Relaxed crystal structures

KNiO2 (P212121), relaxed in r2SCAN+U:
{"group": "P2_12_12_1", "cell": {"a": 5.608, "b": 5.602, "c": 7.544}, "sites": [["Ni", "4a", 0.9982, 0.728, 0.1244], ["K", "4a", 0.4624, 0.26, 0.1231], ["O", "4a", 0.1216, 0.954, 0.2739], ["O", "4a", 0.2266, 0.631, 0.9682]]}

K5Ni6O12 (P1), relaxed in r2SCAN+U:
{"group": "P1", "cell": {"a": 6.36, "b": 6.923, "c": 8.271, "alpha": 76.82, "beta": 88.99, "gamma": 79.67}, "sites": [["K", "1a", 0.0251, 0.4484, 0.2651], ["K", "1a", 0.1358, 0.1543, 0.6255], ["K", "1a", 0.8556, 0.8707, 0.3963], ["K", "1a", 0.1431, 0.1658, -0.0018], ["K", "1a", 0.8453, 0.8431, 0.9589], ["Ni", "1a", 0.3998, 0.6868, 0.048], ["Ni", "1a", 0.592, 0.3286, 0.9481], ["Ni", "1a", 0.4004, 0.6891, 0.3807], ["Ni", "1a", 0.5925, 0.3307, 0.6147], ["Ni", "1a", 0.4033, 0.6875, 0.7147], ["Ni", "1a", 0.5838, 0.3272, 0.2816], ["O", "1a", 0.2119, 0.7836, 0.1977], ["O", "1a", 0.7743, 0.2293, 0.7985], ["O", "1a", 0.232, 0.8078, 0.8602], ["O", "1a", 0.7703, 0.2248, 0.1339], ["O", "1a", 0.2307, 0.7972, 0.5316], ["O", "1a", 0.7712, 0.2344, 0.4622], ["O", "1a", 0.3859, 0.3881, 0.4413], ["O", "1a", 0.601, 0.6184, 0.5576], ["O", "1a", 0.3851, 0.3864, 0.1047], ["O", "1a", 0.5991, 0.6159, 0.8924], ["O", "1a", 0.3901, 0.3824, 0.7735], ["O", "1a", 0.6039, 0.6275, 0.2231]]}

KNaNi2O4 (P1), relaxed in r2SCAN+U:
{"group": "P1", "cell": {"a": 5.952, "b": 7.093, "c": 8.246, "alpha": 73.57, "beta": 84.08, "gamma": 78.41}, "sites": [["K", "1a", 0.0181, 0.4523, 0.2935], ["Na", "1a", 0.9853, 0.5529, 0.7065], ["Na", "1a", 0.1056, 0.0876, 0.6262], ["Na", "1a", 0.8925, 0.9108, 0.38], ["K", "1a", 0.1755, 0.1501, 0.0046], ["K", "1a", 0.8337, 0.8708, 0.991], ["Ni", "1a", 0.4059, 0.6837, 0.0451], ["Ni", "1a", 0.6092, 0.336, 0.9533], ["Ni", "1a", 0.4063, 0.6835, 0.3816], ["Ni", "1a", 0.6003, 0.328, 0.6218], ["Ni", "1a", 0.4294, 0.699, 0.7076], ["Ni", "1a", 0.578, 0.3098, 0.2955], ["O", "1a", 0.2018, 0.7804, 0.2057], ["O", "1a", 0.8176, 0.2498, 0.7899], ["O", "1a", 0.2358, 0.8154, 0.857], ["O", "1a", 0.7757, 0.1988, 0.1447], ["O", "1a", 0.217, 0.7916, 0.5387], ["O", "1a", 0.7735, 0.1953, 0.4739], ["O", "1a", 0.3711, 0.3831, 0.4676], ["O", "1a", 0.641, 0.6276, 0.5368], ["O", "1a", 0.3807, 0.3898, 0.1141], ["O", "1a", 0.6393, 0.6285, 0.88], ["O", "1a", 0.3922, 0.4086, 0.7847], ["O", "1a", 0.6114, 0.6079, 0.2169]]}

KNaNi2O4 (P1), relaxed in r2SCAN+U:
{"group": "P1", "cell": {"a": 5.75, "b": 7.332, "c": 8.25, "alpha": 74.64, "beta": 84.06, "gamma": 78.94}, "sites": [["Na", "1a", 0.025, 0.457, 0.28], ["Na", "1a", 0.9927, 0.5268, 0.6922], ["Na", "1a", 0.1181, 0.0888, 0.6088], ["K", "1a", 0.8436, 0.8982, 0.3733], ["K", "1a", 0.1859, 0.1342, 0.0033], ["K", "1a", 0.8357, 0.8666, 0.9712], ["Ni", "1a", 0.4148, 0.6741, 0.0382], ["Ni", "1a", 0.6026, 0.3353, 0.9428], ["Ni", "1a", 0.4064, 0.6694, 0.3769], ["Ni", "1a", 0.5953, 0.3292, 0.6109], ["Ni", "1a", 0.4318, 0.6872, 0.7048], ["Ni", "1a", 0.5799, 0.323, 0.2804], ["O", "1a", 0.2014, 0.7589, 0.1987], ["O", "1a", 0.8121, 0.2396, 0.782], ["O", "1a", 0.254, 0.8217, 0.8493], ["O", "1a", 0.7767, 0.2133, 0.1275], ["O", "1a", 0.2195, 0.7815, 0.5361], ["O", "1a", 0.7903, 0.2286, 0.4522], ["O", "1a", 0.3577, 0.3853, 0.4528], ["O", "1a", 0.6407, 0.6068, 0.5359], ["O", "1a", 0.3677, 0.3958, 0.1073], ["O", "1a", 0.6501, 0.6122, 0.874], ["O", "1a", 0.3802, 0.4054, 0.7761], ["O", "1a", 0.6296, 0.6021, 0.2118]]}

K5CaNi6O12 (P1), relaxed in r2SCAN+U:
{"group": "P1", "cell": {"a": 5.903, "b": 7.303, "c": 8.367, "alpha": 77.3, "beta": 88.92, "gamma": 81.61}, "sites": [["Ca", "1a", 0.0323, 0.4367, 0.2676], ["K", "1a", 0.9793, 0.5429, 0.7349], ["K", "1a", 0.1665, 0.1056, 0.635], ["K", "1a", 0.8423, 0.9076, 0.3792], ["K", "1a", 0.1873, 0.1135, 0.0122], ["K", "1a", 0.8209, 0.8712, 0.9818], ["Ni", "1a", 0.396, 0.6606, 0.052], ["Ni", "1a", 0.6035, 0.331, 0.9491], ["Ni", "1a", 0.3987, 0.6663, 0.3866], ["Ni", "1a", 0.6028, 0.3326, 0.6146], ["Ni", "1a", 0.4152, 0.6754, 0.717], ["Ni", "1a", 0.5858, 0.3348, 0.2812], ["O", "1a", 0.1839, 0.7334, 0.2076], ["O", "1a", 0.7963, 0.2285, 0.8], ["O", "1a", 0.2196, 0.7758, 0.8652], ["O", "1a", 0.8076, 0.2412, 0.1263], ["O", "1a", 0.2221, 0.7744, 0.5371], ["O", "1a", 0.8104, 0.2566, 0.4631], ["O", "1a", 0.3573, 0.3866, 0.451], ["O", "1a", 0.6194, 0.6191, 0.5531], ["O", "1a", 0.357, 0.3826, 0.0988], ["O", "1a", 0.6176, 0.614, 0.8985], ["O", "1a", 0.3928, 0.3821, 0.7751], ["O", "1a", 0.6179, 0.6178, 0.2247]]}

K4NaCaNi6O12 (P1), relaxed in r2SCAN+U:
{"group": "P1", "cell": {"a": 5.767, "b": 7.317, "c": 8.403, "alpha": 76.7, "beta": 88.63, "gamma": 81.72}, "sites": [["Ca", "1a", 0.0276, 0.4472, 0.2626], ["Na", "1a", 0.9771, 0.5397, 0.7397], ["K", "1a", 0.1614, 0.1072, 0.6328], ["K", "1a", 0.8401, 0.9021, 0.378], ["K", "1a", 0.1856, 0.1221, 0.0144], ["K", "1a", 0.817, 0.8807, 0.9748], ["Ni", "1a", 0.3984, 0.6645, 0.0503], ["Ni", "1a", 0.6055, 0.3372, 0.9505], ["Ni", "1a", 0.3975, 0.6623, 0.3882], ["Ni", "1a", 0.6138, 0.337, 0.6148], ["Ni", "1a", 0.4113, 0.6669, 0.7191], ["Ni", "1a", 0.5857, 0.3311, 0.2811], ["O", "1a", 0.1842, 0.7412, 0.2047], ["O", "1a", 0.8202, 0.2436, 0.8126], ["O", "1a", 0.2103, 0.765, 0.8669], ["O", "1a", 0.8035, 0.2526, 0.1349], ["O", "1a", 0.2052, 0.749, 0.5437], ["O", "1a", 0.8102, 0.2497, 0.4439], ["O", "1a", 0.3576, 0.3818, 0.4326], ["O", "1a", 0.6245, 0.6192, 0.5553], ["O", "1a", 0.3668, 0.3849, 0.1086], ["O", "1a", 0.6262, 0.6182, 0.8943], ["O", "1a", 0.378, 0.3828, 0.7864], ["O", "1a", 0.6216, 0.6186, 0.2246]]}

KNaNi2O4 (P21/c), relaxed in r2SCAN+U:
{"group": "P2_1/c", "cell": {"a": 11.489, "b": 3.059, "c": 5.074, "beta": 105.58}, "sites": [["Na", "2c", 0, 0.5, 0], ["K", "2d", 0.5, 0.5, 0], ["Ni", "4e", 0.2337, 0.0005, 0.9905], ["O", "4e", 0.1429, 0.0472, 0.2557], ["O", "4e", 0.3235, 0.9544, 0.7243]]}

KNaNi2O4 (C2/m), relaxed in HSE06:
{"group": "C2/m", "cell": {"a": 5.467, "b": 2.838, "c": 11.808, "beta": 110.42}, "sites": [["Na", "2b", 0, 0.5, 0], ["K", "2d", 0, 0.5, 0.5], ["Ni", "4i", -0.0134, 0, 0.2341], ["O", "4i", 0.2831, 0, 0.143], ["O", "4i", 0.6913, 0, 0.3243]]}

KNaNi2O4 (P1), relaxed in HSE06:
{"group": "P1", "cell": {"a": 5.783, "b": 7.399, "c": 8.207, "alpha": 74.64, "beta": 83.54, "gamma": 78.31}, "sites": [["Na", "1a", 0.025, 0.457, 0.28], ["Na", "1a", 0.9924, 0.5182, 0.6876], ["Na", "1a", 0.1092, 0.078, 0.6064], ["K", "1a", 0.8433, 0.8947, 0.3724], ["K", "1a", 0.1826, 0.1327, 0.002], ["K", "1a", 0.8353, 0.8582, 0.9657], ["Ni", "1a", 0.414, 0.6698, 0.0348], ["Ni", "1a", 0.5997, 0.3303, 0.9383], ["Ni", "1a", 0.4071, 0.6652, 0.3729], ["Ni", "1a", 0.5948, 0.3273, 0.6053], ["Ni", "1a", 0.4286, 0.6801, 0.7019], ["Ni", "1a", 0.5813, 0.3212, 0.2742], ["O", "1a", 0.205, 0.7559, 0.1958], ["O", "1a", 0.806, 0.235, 0.7768], ["O", "1a", 0.2547, 0.8139, 0.8474], ["O", "1a", 0.769, 0.2056, 0.122], ["O", "1a", 0.22, 0.7741, 0.5334], ["O", "1a", 0.789, 0.2278, 0.4455], ["O", "1a", 0.3624, 0.3856, 0.4472], ["O", "1a", 0.6375, 0.6026, 0.5315], ["O", "1a", 0.3698, 0.3942, 0.1039], ["O", "1a", 0.6444, 0.6049, 0.8695], ["O", "1a", 0.381, 0.4017, 0.7717], ["O", "1a", 0.627, 0.5974, 0.2067]]}
